Relaxed point defects in Cd3SeS2 (Cmc21)

Each is one defect in a periodic cell, named by the atoms that it adds and removes. Nearby atoms may have rearranged, and its site needn't be the most stable one. Unless it was free, the lattice is the bulk crystal's, which may come from another functional.

Cd in place of one Se atom (Cd25S16Se7, charge +4), relaxed in r2SCAN:
48
Lattice="0 7.3108 -6.867 0 7.3108 6.867 12.6693 0 0" pbc="T T T"
S 8.485 9.851 -4.354
S 2.097 5.988 -4.32
S 10.579 5.979 -4.319
Se 6.333 6.136 -4.329
S 4.21 9.849 -4.349
Cd 6.351 8.672 -3.609
Cd 4.241 4.785 -3.464
Cd 8.426 4.788 -3.466
Cd 2.812 8.121 -3.383
Cd 9.883 8.121 -3.392
Cd 0.008 5.042 -3.284
Cd 12.658 9.742 -2.127
Se 6.325 8.512 -0.968
S 1.987 8.592 -0.953
Se 6.33 1.263 -0.934
S 4.191 4.892 -0.93
S 8.47 4.892 -0.933
S 10.665 8.59 -0.949
Se 12.666 12.081 -0.929
S 4.236 12.164 -0.881
S 8.427 12.163 -0.879
S 2.172 1.145 -0.75
S 10.492 1.145 -0.751
Se 12.667 4.908 -0.652
Cd 12.667 2.313 -0.628
Cd 6.331 6.004 -0.134
Cd 6.331 13.393 -0.096
Cd 4.212 2.523 -0.04
Cd 8.45 2.524 -0.047
Cd 2.231 6.117 -0.001
Cd 10.432 6.111 -0.001
Cd 4.232 9.803 -0.048
Cd 8.414 9.803 -0.047
Cd 2.251 13.363 0.007
Cd 10.412 13.364 0.009
Cd 12.653 9.497 0.663
Se 6.338 6.075 2.496
S 2.221 6.181 2.539
S 10.453 6.179 2.539
S 4.24 9.764 2.473
S 8.438 9.765 2.474
Se 0.003 9.685 3.128
Cd 6.339 8.578 3.291
Cd 0.003 5.725 3.417
Cd 4.232 4.89 3.482
Cd 8.441 4.889 3.484
Cd 2.429 8.491 3.584
Cd 10.245 8.487 3.583

Cd in place of one Se atom (Cd25S16Se7, charge -2), relaxed in r2SCAN:
48
Lattice="0 7.3108 -6.867 0 7.3108 6.867 12.6693 0 0" pbc="T T T"
Cd 0.39 9.605 -4.568
S 2.287 6.009 -4.274
Se 6.34 6.008 -4.284
S 4.335 9.726 -4.286
S 8.392 9.828 -4.346
S 10.593 6.516 -4.206
Cd 12.659 5.115 -3.638
Cd 6.397 8.538 -3.517
Cd 8.667 5.049 -3.438
Cd 4.201 4.689 -3.34
Cd 2.292 8.413 -3.232
Cd 10.643 9.283 -3.247
S 2.248 1.131 -1.061
S 10.464 1.183 -1.005
Se 12.646 4.909 -1.004
Se 6.373 1.231 -0.853
S 8.454 4.895 -0.89
Se 6.399 8.543 -0.855
S 4.234 12.134 -0.86
S 8.509 12.207 -0.878
S 4.188 4.828 -0.794
S 10.578 8.543 -0.771
Se 0.01 12.257 -0.668
S 2.208 8.405 -0.635
Cd 0.011 2.293 -0.299
Cd 6.32 6.013 -0.059
Cd 6.355 13.315 -0.083
Cd 4.149 2.408 0.043
Cd 8.553 2.5 -0.017
Cd 10.53 6.11 -0.024
Cd 0.076 9.679 -0.014
Cd 8.55 9.826 0.036
Cd 4.22 9.765 0.064
Cd 2.254 13.492 0.061
Cd 10.487 13.533 0.138
Cd 2.09 5.991 0.168
S 10.386 6.181 2.516
Se 6.167 6.11 2.592
S 4.198 9.643 2.598
Se 0.038 9.771 2.645
S 8.454 9.932 2.576
S 1.784 5.763 2.686
Cd 2.149 8.221 3.279
Cd 10.457 8.556 3.336
Cd 8.368 4.904 3.408
Cd 6.396 8.639 3.367
Cd 3.99 4.771 3.455
Cd 12.02 4.513 3.632

Cd in place of one Se atom (Cd25S16Se7, charge -4), relaxed in r2SCAN:
48
Lattice="0 7.3108 -6.867 0 7.3108 6.867 12.6693 0 0" pbc="T T T"
S 2.191 5.935 -4.346
S 10.428 5.857 -4.254
Se 6.329 6.13 -4.293
S 4.119 9.742 -4.319
S 8.423 9.668 -4.167
Cd 1.765 8.476 -4.024
Cd 12.191 10.036 -4.015
Cd 0.005 4.9 -3.516
Cd 6.233 8.674 -3.481
Cd 4.229 4.82 -3.388
Cd 8.375 4.803 -3.262
Cd 10.56 8.202 -3.197
S 2.037 8.569 -1.248
Se 0.026 4.731 -0.867
S 4.213 4.882 -0.852
S 4.229 12.121 -0.939
Se 12.662 12.325 -0.898
Se 6.476 1.228 -0.829
Se 6.31 8.537 -0.814
S 8.51 12.17 -0.763
S 8.482 4.827 -0.723
S 10.804 1.359 -0.644
S 10.412 8.372 -0.588
Cd 12.588 9.713 -0.344
Cd 2.09 6.251 -0.198
Cd 4.009 9.696 -0.123
Cd 6.325 13.297 -0.096
Cd 4.281 2.474 0.014
Cd 6.345 6.012 -0.011
Cd 2.206 13.404 -0.02
Cd 10.542 13.554 0.088
Cd 8.659 2.43 0.178
Cd 10.606 5.981 0.24
Cd 8.471 9.783 0.155
Cd 0.564 2.25 0.369
S 2.256 6.334 2.366
Se 12.656 9.719 2.408
S 4.329 9.813 2.439
Se 6.355 5.963 2.645
S 10.348 6.374 2.744
S 8.392 9.761 2.703
Cd 0.029 5.238 3.138
Cd 2.232 8.672 3.294
Cd 4.041 4.836 3.361
Cd 6.299 8.496 3.375
Cd 8.602 4.731 3.542
Cd 10.534 8.707 3.688
S 2.415 8.431 5.793

Cd in place of one Se atom (Cd25S16Se7, charge +1, atomic moments summing to 0.4 μB), relaxed in r2SCAN:
48
Lattice="0 7.3108 -6.867 0 7.3108 6.867 12.6693 0 0" pbc="T T T"
S 2.146 6.147 -4.281
Se 6.353 6.092 -4.291
S 10.561 6.09 -4.303
Cd 0.048 9.718 -4.309
S 4.178 9.774 -4.315
S 8.484 9.791 -4.323
Cd 6.324 8.629 -3.555
Cd 0.04 4.933 -3.531
Cd 8.501 4.821 -3.411
Cd 4.183 4.856 -3.402
Cd 10.166 8.307 -3.263
Cd 2.349 8.43 -3.21
S 10.468 1.161 -0.953
S 2.105 1.209 -0.887
Se 0.022 4.917 -0.895
S 4.224 4.86 -0.858
S 8.48 4.872 -0.866
Se 6.339 8.547 -0.901
S 8.457 12.165 -0.853
Se 6.325 1.242 -0.848
S 10.537 8.52 -0.816
Se 0.003 12.205 -0.761
S 4.21 12.172 -0.835
S 2.188 8.497 -0.718
Cd 12.581 2.352 -0.23
Cd 6.348 6.027 -0.088
Cd 0.031 9.647 -0.087
Cd 6.337 13.342 -0.075
Cd 4.14 2.468 -0.016
Cd 8.507 2.478 -0.026
Cd 2.198 6.076 0.039
Cd 10.521 6.095 0.007
Cd 8.472 9.791 0.026
Cd 10.455 13.45 0.016
Cd 2.215 13.472 0.036
Cd 4.226 9.805 0.076
S 2.171 6.081 2.589
Se 6.344 6.074 2.564
S 10.551 6.056 2.559
Se 12.663 9.709 2.565
S 4.223 9.78 2.608
S 8.443 9.766 2.558
Cd 2.2 8.507 3.427
Cd 10.454 8.484 3.378
Cd 6.336 8.591 3.374
Cd 4.207 4.827 3.5
Cd 8.493 4.856 3.487
Cd 0.03 5.288 3.554

Cd in place of one Se atom (Cd25S16Se7, charge +3, atomic moments summing to 0.5 μB), relaxed in r2SCAN:
48
Lattice="0 7.3108 -6.867 0 7.3108 6.867 12.6693 0 0" pbc="T T T"
S 2.101 6.035 -4.305
S 10.568 6.035 -4.304
Se 6.332 6.108 -4.318
S 4.205 9.821 -4.329
S 8.464 9.819 -4.331
Cd 6.334 8.629 -3.564
Cd 4.213 4.811 -3.437
Cd 8.452 4.813 -3.441
Cd 2.583 8.258 -3.372
Cd 10.092 8.261 -3.379
Cd 0.001 5.021 -3.34
Cd 0.003 9.738 -2.477
Se 6.333 1.258 -0.905
S 4.195 4.884 -0.899
S 8.473 4.885 -0.902
Se 6.332 8.529 -0.921
S 2.02 8.585 -0.87
S 10.645 8.586 -0.874
Se -0.001 12.049 -0.86
S 4.225 12.164 -0.86
S 8.444 12.165 -0.862
S 2.166 1.15 -0.784
S 10.5 1.151 -0.785
Cd -0.001 2.338 -0.657
Se 12.668 4.925 -0.696
Cd 6.335 6.013 -0.118
Cd 6.335 13.375 -0.089
Cd 4.198 2.51 -0.021
Cd 8.468 2.513 -0.023
Cd 2.229 6.134 0.013
Cd 10.438 6.137 0.01
Cd 4.21 9.792 -0.014
Cd 8.455 9.793 -0.018
Cd 2.218 13.371 0.016
Cd 10.449 13.374 0.018
Cd 12.663 9.592 0.472
Se 6.336 6.079 2.52
S 4.225 9.768 2.518
S 8.446 9.769 2.514
S 2.197 6.127 2.561
S 10.473 6.128 2.558
Se 0.001 9.697 2.989
Cd 6.337 8.589 3.315
Cd 0 5.491 3.428
Cd 4.229 4.867 3.492
Cd 8.444 4.865 3.49
Cd 2.358 8.473 3.534
Cd 10.312 8.472 3.533

Cd in place of one Se atom (Cd25S16Se7, charge -1, atomic moments summing to 0.5 μB), relaxed in r2SCAN:
48
Lattice="0 7.3108 -6.867 0 7.3108 6.867 12.6693 0 0" pbc="T T T"
Cd 0.381 9.6 -4.607
S 2.248 5.986 -4.271
Se 6.329 6.024 -4.285
S 4.313 9.741 -4.281
S 8.401 9.833 -4.334
S 10.601 6.511 -4.187
Cd 12.626 5.08 -3.602
Cd 6.398 8.551 -3.512
Cd 8.654 5.053 -3.437
Cd 4.204 4.692 -3.349
Cd 2.364 8.354 -3.299
Cd 10.637 9.277 -3.213
S 10.502 1.197 -0.956
Se 12.636 4.894 -0.956
Se 6.379 1.232 -0.854
S 8.451 4.891 -0.888
Se 6.392 8.547 -0.854
S 4.232 12.133 -0.862
S 8.512 12.21 -0.864
S 4.188 4.838 -0.805
S 10.566 8.54 -0.75
S 2.169 8.428 -0.726
Se 0.002 12.251 -0.671
Cd 0.091 2.27 -0.399
Cd 6.325 6.017 -0.062
Cd 6.354 13.315 -0.083
Cd 4.172 2.426 0.038
Cd 8.55 2.504 -0.01
Cd 10.503 6.112 -0.001
Cd 0.05 9.683 0.009
Cd 4.202 9.755 0.033
Cd 2.101 6.016 0.139
Cd 8.537 9.831 0.054
Cd 2.246 13.462 0.058
Cd 10.487 13.526 0.158
S 10.386 6.181 2.541
Se 6.172 6.118 2.587
S 4.187 9.65 2.57
S 8.458 9.927 2.596
S 1.791 5.781 2.654
Se 0.038 9.757 2.664
Cd 2.161 8.224 3.281
Cd 8.361 4.91 3.425
Cd 6.384 8.648 3.362
Cd 10.453 8.554 3.37
Cd 3.997 4.809 3.457
Cd 12.026 4.524 3.633
S 2.294 8.418 5.809

Se in place of one Cd atom (Cd47S32Se17, charge +2), relaxed in r2SCAN:
96
Lattice="0 14.6217 0 -12.6693 7.3108 0 0 7.3108 13.734" pbc="T T T"
Cd -4.158 9.79 0.037
Cd -8.514 17.1 0.036
Cd -4.162 2.484 0.056
Cd -10.493 6.136 0.051
Cd -2.178 6.142 0.055
Cd -8.509 9.794 0.056
Cd -2.178 13.447 0.052
Cd -10.494 13.453 0.054
Se 0.001 2.405 2.608
Se -6.341 6.078 2.594
S -2.123 6.11 2.621
Se -0.001 9.727 2.609
S -8.468 9.767 2.618
S -4.194 9.763 2.591
S -10.548 13.421 2.62
Se -6.33 13.388 2.595
S -2.133 13.424 2.612
S -8.476 17.073 2.59
S -4.202 17.078 2.619
S -10.537 20.734 2.611
Cd -0.001 4.935 3.29
Cd -10.487 8.5 3.434
Cd -6.324 8.609 3.354
Cd 0 12.267 3.359
Cd -2.181 15.813 3.432
Cd -6.346 15.92 3.353
Cd -4.173 4.855 3.459
Cd -2.184 8.507 3.483
Cd -4.167 12.148 3.47
Cd -8.498 12.164 3.459
Cd -10.487 15.817 3.483
Cd -8.503 19.458 3.47
S -2.116 8.507 6.042
Se -6.332 8.56 6.018
S -8.456 12.19 6.021
S -4.197 12.185 6.029
Se 0 12.224 6.023
S -10.555 15.813 6.041
Se -6.34 15.87 6.018
S -8.473 19.494 6.029
S -4.215 19.501 6.021
Se -0.002 4.815 6.089
S -2.117 15.888 6.09
S -10.551 23.196 6.088
Cd 0 9.69 6.828
Cd -6.323 13.343 6.82
Se -0.006 16.987 6.811
Cd -6.349 20.655 6.82
Cd -4.153 9.792 6.923
Cd -2.172 13.379 6.948
Cd -8.518 17.101 6.923
Cd -10.497 20.691 6.947
Cd -2.279 6.169 6.968
Cd -8.416 9.848 6.96
Cd -10.393 13.476 6.968
Cd -4.258 17.161 6.961
Se -0.004 17.07 9.32
Se -0.001 9.723 9.475
S -4.202 9.771 9.464
S -10.515 13.432 9.483
Se -6.324 13.395 9.466
S -2.126 13.407 9.476
S -8.47 17.081 9.464
S -4.216 17.097 9.484
S -10.545 20.718 9.476
Se -6.349 20.705 9.466
S -2.157 20.743 9.482
S -8.456 24.407 9.484
Cd -0.001 12.243 10.278
Cd -2.273 15.758 10.349
Cd -6.355 15.921 10.263
Cd -0.002 19.709 10.256
Cd -10.4 23.069 10.347
Cd -6.317 23.232 10.263
Cd -2.185 8.525 10.374
Cd -4.17 12.146 10.372
Cd -8.481 12.175 10.385
Cd -10.487 15.835 10.374
Cd -8.502 19.457 10.372
Cd -4.191 19.487 10.386
S -2.134 8.524 12.919
S -8.469 12.184 12.918
S -4.197 12.186 12.914
Se -0.001 12.219 12.926
S -10.538 15.835 12.918
S -2.116 15.843 12.865
Se -6.336 15.875 12.906
S -8.474 19.496 12.914
S -4.202 19.496 12.919
Se -0.001 19.51 12.875
S -10.555 23.154 12.864
Se -6.335 23.186 12.906
Cd -0.001 9.678 13.664
Cd -6.333 13.339 13.674
Cd -0.001 16.986 13.703
Cd -6.339 20.649 13.674

One Cd vacancy (Cd47S32Se16, charge -2), relaxed in r2SCAN:
95
Lattice="0 14.6217 0 -12.6693 7.3108 0 0 7.3108 13.734" pbc="T T T"
Cd -4.149 2.47 0.042
Cd -10.506 6.127 0.032
Cd -2.158 6.13 0.034
Cd -8.519 9.781 0.042
Cd -4.147 9.78 0.023
Cd -10.51 13.44 0.034
Cd -2.163 13.438 0.032
Cd -8.522 17.091 0.023
Se 0 2.407 2.567
Se -6.33 6.059 2.585
S -2.112 6.083 2.586
S -8.482 9.746 2.587
Se 0 9.725 2.574
S -4.2 9.753 2.581
S -10.556 13.394 2.586
Se -6.339 13.37 2.584
S -2.13 13.426 2.581
S -8.469 17.064 2.581
S -4.187 17.057 2.587
S -10.539 20.737 2.581
Cd -6.345 8.604 3.372
Cd 0.001 12.266 3.382
Cd -6.324 15.915 3.372
Cd -4.142 4.825 3.49
Cd 0.001 4.915 3.514
Cd -2.167 8.474 3.467
Cd -8.526 12.135 3.49
Cd -4.145 12.152 3.477
Cd -10.501 15.785 3.467
Cd -8.524 19.463 3.477
Cd -10.519 8.499 3.587
Cd -2.151 15.809 3.587
S -2.129 8.488 6.018
Se -6.346 8.565 6.028
S -8.477 12.173 6.032
S -4.187 12.172 6.027
Se 0 12.213 6.03
S -10.54 15.8 6.018
Se -6.323 15.876 6.028
S -8.482 19.484 6.027
S -4.191 19.483 6.032
Se 0.001 4.65 6.094
S -2.005 15.901 6.065
S -10.666 23.213 6.065
Cd -2.046 6.047 6.845
Cd 0 9.673 6.766
Cd -6.339 13.324 6.771
Cd -10.622 13.358 6.845
Cd -6.33 20.635 6.77
Cd -8.616 9.738 6.861
Cd -4.149 9.774 6.891
Cd -2.168 13.555 6.858
Cd -4.054 17.048 6.861
Cd -8.52 17.085 6.891
Cd -10.501 20.867 6.858
Se 0.001 17.017 9.196
Se 0.001 9.726 9.432
S -10.558 13.403 9.434
Se -6.339 13.372 9.443
S -2.138 13.43 9.439
S -4.187 17.056 9.444
S -10.53 20.742 9.439
Se -6.33 20.683 9.442
S -2.109 20.713 9.434
S -8.481 24.367 9.444
S -4.199 9.755 9.453
S -8.469 17.065 9.453
Cd 0.001 12.281 10.177
Cd -6.316 15.916 10.204
Cd -6.352 23.227 10.204
Cd -12.668 26.733 10.158
Cd -2.165 8.468 10.31
Cd -8.535 12.137 10.296
Cd -4.143 12.159 10.316
Cd -10.503 15.779 10.311
Cd -2.051 15.871 10.274
Cd -4.133 19.448 10.296
Cd -8.525 19.47 10.316
Cd -10.616 23.182 10.275
Se 0.001 12.204 12.848
Se 0.001 19.518 12.847
S -2.131 8.517 12.868
S -8.471 12.174 12.87
S -4.197 12.174 12.882
S -10.538 15.829 12.868
S -2.128 15.825 12.863
Se -6.336 15.867 12.875
S -8.471 19.485 12.881
S -4.198 19.485 12.869
S -10.541 23.137 12.864
Se -6.332 23.178 12.875
Cd 0 16.989 13.64
Cd 0 9.676 13.68
Cd -6.337 13.327 13.658
Cd -6.332 20.638 13.658
